Relaxed structures from a DFT study of a free-standing (001) film of 6 cation layers cut from β (C2/m) Ga2O3; indexed on a 12.2 × 3.0 × 5.8 Å cell, 2×1 cell, with 1 × (O replaced by 2 Cl) on each face per 37 Å² cell

They can include metastable forms, forms that only their symmetry keeps from distorting, and reference structures, such as a clean host or a free molecule. Many lattices were held, and may come from another functional. Learned potentials proposed many of the starting structures, and made any amorphous part.

A film (4 Cl, 24 Ga and 34 O atoms), relaxed in r2SCAN+rVV10:
62
Lattice="6.0842 0 0 1.521 6.1232 0 0 0 32.2" pbc="T T F"
Cl 5.986 1.367 7.025
Cl 2.957 3.409 7.726
O 6.042 4.031 8.31
O 4.439 6.096 8.705
Ga 4.585 0.699 8.806
Ga 1.378 0.922 8.764
Ga 4.581 4.051 9.37
O 1.55 5.95 9.372
Ga 1.376 4.067 9.458
O 4.547 2.111 10.071
O 1.466 2.189 10.117
O 3.075 4.205 10.709
O 6.028 4.207 10.926
Ga 3.036 2.31 11.461
Ga 6.057 2.324 11.535
O 3.02 0.391 11.735
O 6.08 0.43 11.946
Ga 3.029 5.513 12.087
Ga 6.067 5.566 12.173
O 1.537 2.698 12.648
O 4.52 2.656 12.664
O 3.044 5.05 13.874
O 6.063 5.051 13.926
Ga 1.514 2.207 14.418
Ga 4.549 2.197 14.443
O 3.028 1.198 14.715
O 6.078 1.211 14.729
Ga 1.519 5.419 15.048
Ga 4.548 5.419 15.067
O 1.517 3.533 15.735
O 4.552 3.527 15.758
O 3.038 5.591 16.442
O 6.072 5.585 16.465
Ga 3.042 3.699 17.134
Ga 6.071 3.699 17.152
O 3.041 1.797 17.485
O 6.075 1.784 17.47
Ga 1.52 0.798 17.757
Ga 4.554 0.788 17.781
O 1.526 4.067 18.275
O 4.545 4.068 18.326
O 1.548 0.34 19.536
O 4.532 0.298 19.552
Ga 1.523 3.553 20.028
Ga 4.56 3.607 20.114
O 6.073 2.566 20.254
O 3.049 2.605 20.465
Ga 3.033 0.687 20.74
Ga 6.095 0.672 20.664
O 1.563 4.913 21.274
O 4.516 4.915 21.491
O 4.603 0.808 22.084
O 1.523 0.886 22.129
Ga 6.215 5.053 22.743
O 6.043 3.171 22.828
Ga 3.01 5.07 22.831
Ga 4.694 2.076 23.436
Ga 1.486 2.298 23.394
O 3.153 3.025 23.495
O 1.55 5.09 23.89
Cl 4.634 5.712 24.475
Cl 6.169 1.63 25.175

A film (4 Cl, 24 Ga and 34 O atoms), relaxed in r2SCAN+rVV10:
62
Lattice="6.0842 0 0 1.521 6.1232 0 0 0 32.1" pbc="T T F"
Cl 5.897 1.693 6.987
Cl 2.935 3.753 7.679
O 2.894 0.526 7.946
O 5.944 4.555 8.411
Ga 1.364 1.108 8.55
Ga 4.551 0.464 8.574
Ga 4.546 3.859 9.344
O 1.65 6.077 9.282
Ga 1.415 4.209 9.472
O 4.557 2.063 9.977
O 1.467 2.293 9.996
O 3.11 4.212 10.677
O 6.072 4.178 10.908
Ga 3.056 2.289 11.373
Ga 6.087 2.288 11.442
O 3.043 0.368 11.592
O 6.1 0.408 11.88
Ga 3.06 5.521 12.038
Ga 6.079 5.562 12.114
O 1.569 2.634 12.573
O 4.544 2.612 12.588
O 3.071 5.038 13.815
O 6.081 5.041 13.864
Ga 1.542 2.181 14.35
Ga 4.576 2.177 14.369
O 3.056 1.174 14.65
O 6.103 1.191 14.671
Ga 1.539 5.401 14.987
Ga 4.57 5.399 15.013
O 1.538 3.511 15.665
O 4.572 3.503 15.692
O 3.057 5.567 16.383
O 6.092 5.56 16.406
Ga 3.06 3.673 17.069
Ga 6.088 3.672 17.086
O 3.056 1.772 17.421
O 6.09 1.759 17.41
Ga 1.535 0.774 17.697
Ga 4.569 0.764 17.721
O 1.543 4.039 18.209
O 4.562 4.041 18.262
O 1.562 0.314 19.475
O 4.545 0.272 19.491
Ga 1.537 3.528 19.964
Ga 4.574 3.582 20.051
O 6.087 2.54 20.193
O 3.062 2.579 20.402
Ga 6.108 0.646 20.603
Ga 3.046 0.661 20.679
O 1.574 4.886 21.212
O 4.527 4.889 21.43
O 4.614 0.782 22.022
O 1.533 0.86 22.067
Ga 6.226 5.028 22.683
O 6.051 3.146 22.769
Ga 3.02 5.044 22.768
Ga 1.494 2.271 23.332
Ga 4.701 2.05 23.376
O 3.161 2.999 23.433
O 1.561 5.066 23.829
Cl 4.644 5.686 24.413
Cl 6.178 1.602 25.113
